Relaxed surfaces of FeAlGe (I4mm)

Miller indices refer to the conventional cell with roughly a = 3.2 Å, c = 7.9 Å. A slab's termination, or an adsorbate's site, needn't be the most stable one. Unless it was free, the lattice is the bulk crystal's, which may come from another functional.

A (110) slab (10 Al, 10 Fe and 10 Ge atoms), relaxed in r2SCAN:
30
Lattice="4.4749 0 0 0 7.8484 0 0 0 23.0898" pbc="T T F"
Ge 0 2.682 6.882
Ge 2.237 6.607 6.882
Al 2.237 1.293 7.123
Al 0 5.217 7.123
Fe 0 0.015 7.176
Fe 2.237 3.939 7.176
Al 0 1.333 9.27
Ge 2.237 2.73 9.339
Fe 0 3.911 9.327
Al 2.237 5.257 9.27
Ge 0 6.655 9.339
Fe 2.237 7.835 9.327
Al 2.237 1.281 11.545
Ge 0 2.707 11.545
Fe 2.237 3.92 11.545
Al 0 5.205 11.545
Ge 2.237 6.632 11.545
Fe 0 7.845 11.545
Al 0 1.333 13.82
Ge 2.237 2.73 13.751
Fe 0 3.911 13.763
Al 2.237 5.257 13.82
Ge 0 6.655 13.751
Fe 2.237 7.835 13.763
Fe 0 0.015 15.914
Fe 2.237 3.939 15.914
Al 2.237 1.293 15.966
Al 0 5.217 15.966
Ge 0 2.682 16.207
Ge 2.237 6.607 16.207

A (103) slab (12 Al, 12 Fe and 12 Ge atoms), relaxed in r2SCAN with the first 12 atoms held:
36
Lattice="3.1642 0 0 0 12.317 0 0 0 24.3145" pbc="T T F"
Fe 1.582 3.717 11.11
Al 0 5.763 11.103
Fe 0 9.876 11.11
Al 1.582 11.922 11.103
Ge 0 1.735 11.196
Ge 1.582 7.893 11.196
Fe 1.582 1.278 13.127
Al 0 3.325 13.119
Fe 0 7.437 13.127
Al 1.582 9.483 13.119
Ge 1.582 5.455 13.212
Ge 0 11.613 13.212
Ge 1.582 0.451 7.049
Al 1.582 4.414 7.014
Ge 0 6.609 7.049
Al 0 10.573 7.014
Fe 0 2.429 7.216
Fe 1.582 8.588 7.216
Al 1.582 1.989 9.096
Fe 1.582 6.133 9.1
Al 0 8.147 9.096
Fe 0 12.292 9.1
Ge 0 4.174 9.158
Ge 1.582 10.333 9.158
Fe 0 4.957 15.087
Fe 1.582 11.116 15.087
Ge 1.582 3.016 15.173
Ge 0 9.174 15.173
Al 0 0.82 15.267
Al 1.582 6.979 15.267
Fe 0 2.722 16.983
Fe 1.582 8.88 16.983
Al 1.582 4.775 17.165
Al 0 10.933 17.165
Ge 1.582 0.834 17.552
Ge 0 6.993 17.552

A (001) slab (4 Al, 4 Fe and 4 Ge atoms, net moment 0.3 μB), relaxed in r2SCAN with the first 4 atoms held:
12
Lattice="3.1642 0 0 0 3.1642 0 0 0 28.4078" pbc="T T F"
Fe 1.582 1.582 12.191
Al 0 0 13.489
Ge 1.582 1.582 14.918
Fe 0 0 16.116
Ge 1.582 1.582 6.944
Fe 0 0 8.299
Al 1.582 1.582 9.502
Ge 0 0 10.977
Al 1.582 1.582 17.418
Ge 0 0 18.842
Fe 1.582 1.582 20.008
Al 0 0 21.355

A (105) slab (16 Al, 16 Fe and 16 Ge atoms), relaxed in r2SCAN with the first 20 atoms held:
48
Lattice="3.1642 0 0 0 17.6608 0 0 0 24.8123" pbc="T T F"
Fe 0 2.833 10.252
Fe 1.582 11.663 10.252
Al 1.582 4.827 10.711
Al 0 13.657 10.711
Ge 0 6.879 11.289
Ge 1.582 15.71 11.289
Fe 1.582 8.829 11.658
Fe 0 17.659 11.658
Al 1.582 1.992 12.118
Al 0 10.823 12.118
Ge 0 4.045 12.695
Ge 1.582 12.875 12.695
Fe 1.582 5.994 13.064
Fe 0 14.824 13.064
Al 0 7.988 13.524
Al 1.582 16.818 13.524
Ge 0 1.21 14.101
Ge 1.582 10.04 14.101
Fe 1.582 3.159 14.47
Fe 0 11.99 14.47
Ge 1.582 6.549 7.039
Ge 0 15.379 7.039
Fe 0 8.446 7.579
Fe 1.582 17.277 7.579
Al 0 1.603 7.793
Al 1.582 10.434 7.793
Ge 1.582 3.755 8.364
Ge 0 12.585 8.364
Fe 0 5.699 8.893
Fe 1.582 14.53 8.893
Al 1.582 7.651 9.331
Al 0 16.482 9.331
Ge 1.582 0.93 9.853
Ge 0 9.761 9.853
Al 0 5.044 15.031
Al 1.582 13.875 15.031
Ge 1.582 7.193 15.411
Ge 0 16.024 15.411
Fe 1.582 0.29 15.794
Fe 0 9.121 15.794
Al 0 2.303 16.45
Al 1.582 11.133 16.45
Ge 1.582 4.43 17.168
Fe 0 6.467 17.168
Ge 0 13.26 17.168
Fe 1.582 15.298 17.168
Al 1.582 8.438 17.66
Al 0 17.269 17.66
